Relaxed point defects in MgHfN2 (I41/amd)

Each is one defect in a periodic cell, named by the atoms that it adds and removes. Nearby atoms may have rearranged, and its site needn't be the most stable one. Unless it was free, the lattice is the bulk crystal's, which may come from another functional.

Sc in place of one Hf atom (Hf19Mg20N40Sc, charge +1), loosely relaxed in r2SCAN:
80
Lattice="-8.8368 4.4184 0 -4.4184 -8.8368 0 4.4184 0 9.1421" pbc="T T T"
Hf -10.832 -3.3 0.939
N -10.984 -1.076 0.988
N -6.612 -1.113 1.048
N -6.572 3.278 0.995
N -6.571 -5.556 1.072
Mg -8.821 -5.531 1.126
Hf -6.549 -3.316 1.098
Hf -2.179 -3.328 1.139
Mg -8.8 -1.081 1.134
Mg -4.422 -1.119 1.145
N -2.162 -1.074 1.073
Hf -6.653 1.12 1.135
N -8.762 -3.325 1.243
Mg 0.058 -1.064 1.238
N -8.821 1.116 1.237
N -4.4 1.095 1.219
Hf -2.362 1.098 1.195
Mg -4.351 -5.568 1.258
N -4.397 -3.318 1.25
N -3.96 -7.74 1.657
N -2.647 -7.734 2.927
N -6.645 -3.31 3.345
N -2.221 -3.333 3.323
N -6.647 1.103 3.313
N -2.311 1.109 3.328
Mg -6.701 3.356 3.349
Mg -2.271 -5.574 3.369
Mg -6.624 -5.54 3.445
Hf -8.677 -3.317 3.405
Hf -4.382 -3.336 3.446
Hf -0.023 -3.296 3.436
Mg -6.62 -1.095 3.426
Mg -2.227 -1.114 3.438
N -8.893 -5.491 3.5
N -8.88 -1.152 3.498
N -4.434 -1.099 3.526
Hf -4.477 1.099 3.472
Sc -4.63 -7.75 3.632
N -4.46 -5.459 3.571
N -0.048 -1.177 3.578
N -8.887 -3.319 5.577
N -4.407 -3.305 5.64
N -0.004 -3.336 5.627
N -4.446 1.119 5.618
Hf -4.407 -5.53 5.718
Hf -0.024 -5.519 5.673
Mg -6.61 -3.315 5.722
Mg -2.2 -3.325 5.712
Hf -4.413 -1.115 5.708
Hf 0.004 -1.119 5.731
Mg -6.645 1.116 5.708
N -0.005 1.1 5.741
Hf -4.453 3.321 5.688
N -2.214 -5.558 5.811
N -6.648 -5.529 5.794
N -6.641 -1.102 5.781
N -2.219 -1.111 5.821
N 2.196 -1.082 5.822
Mg -2.246 1.101 5.773
Mg -2.253 -7.738 5.874
Mg -8.807 -3.314 7.809
N 0.016 -5.553 7.885
N -4.395 -5.518 7.915
Mg -4.359 -3.321 7.893
N -4.407 -1.105 7.891
N 0.016 -1.115 7.933
N -4.409 3.341 7.896
Hf -6.634 -5.561 7.967
Hf -2.176 -5.543 8.023
N -6.629 -3.317 8
Mg 0.015 -3.323 7.988
Hf -6.634 -1.059 7.954
Hf -2.206 -1.1 8
Hf 2.228 -1.104 8.033
Mg -4.422 1.11 7.996
Mg -0.01 1.098 7.983
N -2.152 -7.735 8.139
N -2.181 -3.332 8.096
N 2.214 -3.305 8.088
N -2.221 1.095 8.08

Sc in place of one Hf atom (Hf39Mg40N80Sc, charge -1), relaxed in r2SCAN:
160
Lattice="8.8368 4.4184 -9.1421 4.4184 -8.8368 -9.1421 -4.4184 8.8368 -9.1421" pbc="T T T"
N 6.591 5.523 -24.104
Mg 6.638 3.324 -23.997
N 8.837 3.277 -23.891
N 8.837 1.096 -21.805
Mg 6.631 1.107 -21.711
Hf 4.419 3.314 -21.713
Hf 8.837 3.34 -21.735
Mg 6.635 5.523 -21.739
N 6.626 3.315 -21.618
N 6.626 7.73 -21.618
N 8.838 -1.106 -19.522
N 4.418 3.314 -19.524
N 8.838 3.311 -19.52
N 4.418 7.732 -19.526
Hf 6.627 -1.105 -19.427
Hf 11.047 -1.113 -19.423
Mg 4.417 1.105 -19.419
Mg 8.838 1.106 -19.436
Hf 2.208 3.306 -19.424
Hf 6.635 3.315 -19.431
Mg 4.419 5.522 -19.43
Hf 6.634 7.731 -19.431
Mg 4.419 9.942 -19.425
N 2.212 1.105 -19.334
N 6.63 1.105 -19.331
N 6.626 5.523 -19.326
N 2.208 -1.107 -17.238
N 6.628 -1.105 -17.241
N 11.048 -1.103 -17.238
N 2.208 3.315 -17.238
N 6.629 3.313 -17.241
N 2.209 7.732 -17.24
N 6.627 7.73 -17.241
N 8.828 -3.315 -17.05
Hf 11.073 -3.314 -17.119
Mg 4.416 -1.102 -17.143
Mg 8.839 -1.108 -17.143
N 0 1.104 -17.079
Hf 2.183 1.104 -17.119
N 4.427 1.105 -17.05
Hf 6.624 1.104 -17.14
Mg 4.417 3.31 -17.143
Mg 8.837 3.312 -17.144
Hf 2.207 5.521 -17.14
Hf 6.628 5.521 -17.143
Mg 4.419 7.731 -17.14
Mg 4.419 12.158 -17.116
N 8.84 1.103 -17.045
N 4.418 5.521 -17.046
N 4.418 9.936 -17.047
N 2.211 -3.318 -14.954
N 6.621 -3.315 -14.955
N 2.246 1.105 -14.962
N 6.634 1.105 -14.955
N 2.212 5.526 -14.953
N 6.629 5.523 -14.954
N 2.207 9.938 -14.953
Hf 4.417 -3.311 -14.858
Hf 8.848 -3.315 -14.862
Mg 2.198 -1.094 -14.855
Mg 6.627 -1.105 -14.856
Mg 11.057 -1.116 -14.854
Sc 0 1.104 -14.856
Hf 4.407 1.105 -14.862
Hf 8.838 1.1 -14.858
Mg 2.199 3.302 -14.856
Mg 6.628 3.312 -14.856
Hf 0 5.511 -14.85
Hf 4.415 5.521 -14.854
Mg 2.209 7.732 -14.856
Mg 6.627 7.731 -14.856
Hf 4.419 9.953 -14.85
N 8.833 -5.525 -14.757
N 4.422 -1.107 -14.758
N 8.833 -1.103 -14.758
N 4.422 3.315 -14.757
N 8.837 3.314 -14.758
N -0.001 7.738 -14.756
N 4.419 7.725 -14.756
N 0 3.35 -14.749
N 4.417 -3.314 -12.668
N 8.832 -3.314 -12.667
N 4.423 1.104 -12.667
N 8.838 1.104 -12.668
N 0 5.531 -12.663
N 4.417 5.52 -12.668
N 0.001 9.944 -12.668
Hf 4.417 -5.523 -12.569
Mg 2.206 -3.313 -12.569
Mg 6.627 -3.314 -12.572
Hf 4.417 -1.102 -12.572
Hf 8.838 -1.108 -12.572
N 0 1.104 -12.634
Mg 2.202 1.105 -12.596
Mg 6.628 1.105 -12.572
Hf 0.001 3.288 -12.593
Hf 4.418 3.313 -12.571
Hf 8.838 3.313 -12.569
Mg -2.206 5.522 -12.569
Mg 2.207 5.521 -12.569
Mg 6.627 5.522 -12.568
Hf 0 7.728 -12.573
Hf 4.418 7.736 -12.573
N 6.626 -5.523 -12.473
N 2.211 -1.104 -12.476
N 6.628 -1.105 -12.473
N 2.211 3.312 -12.475
N 6.629 3.313 -12.473
N 2.209 7.732 -12.472
N 6.628 7.731 -12.473
N 4.419 -5.521 -10.385
N 4.419 -1.104 -10.383
N -0.001 3.317 -10.377
N 4.419 3.313 -10.382
N 8.837 3.312 -10.385
N -0.001 7.734 -10.38
Mg 4.418 -7.733 -10.27
Mg 4.418 -3.315 -10.282
Hf 2.202 -1.105 -10.288
Hf 6.627 -1.105 -10.285
Mg 0 1.104 -10.3
Mg 4.418 1.105 -10.287
Hf 2.201 3.312 -10.289
Hf 6.628 3.32 -10.281
Mg -0.001 5.521 -10.293
Mg 4.42 5.522 -10.277
Hf -2.211 7.74 -10.281
N 2.21 -3.314 -10.187
N 6.628 -3.314 -10.186
N 2.211 1.104 -10.184
N 6.628 1.104 -10.186
N -2.21 5.523 -10.187
N 2.208 5.522 -10.189
N 6.625 5.522 -10.191
N 2.21 -1.104 -8.098
N 2.208 3.313 -8.099
N 6.629 3.312 -8.096
Mg 4.418 -5.53 -7.973
Hf 2.21 -3.315 -7.999
Mg 4.418 -1.105 -7.998
Hf 2.21 1.105 -8.001
Hf 6.631 1.106 -7.998
Mg -0.001 3.314 -8.002
Mg 4.42 3.317 -8.001
Hf -2.209 5.523 -7.999
Hf 2.213 5.523 -7.997
N 4.419 -3.31 -7.905
N 0 1.104 -7.902
N 4.419 1.105 -7.904
N -0.003 5.523 -7.903
N 2.208 -3.31 -5.812
N 2.208 1.104 -5.812
Mg 2.21 -1.105 -5.714
Hf 0 1.104 -5.714
Hf 4.422 1.105 -5.712
Mg 2.209 3.314 -5.714
N 0 3.312 -5.616
N 0 1.104 -3.528
Mg 2.21 1.105 -3.426
N 2.209 -1.104 -3.33
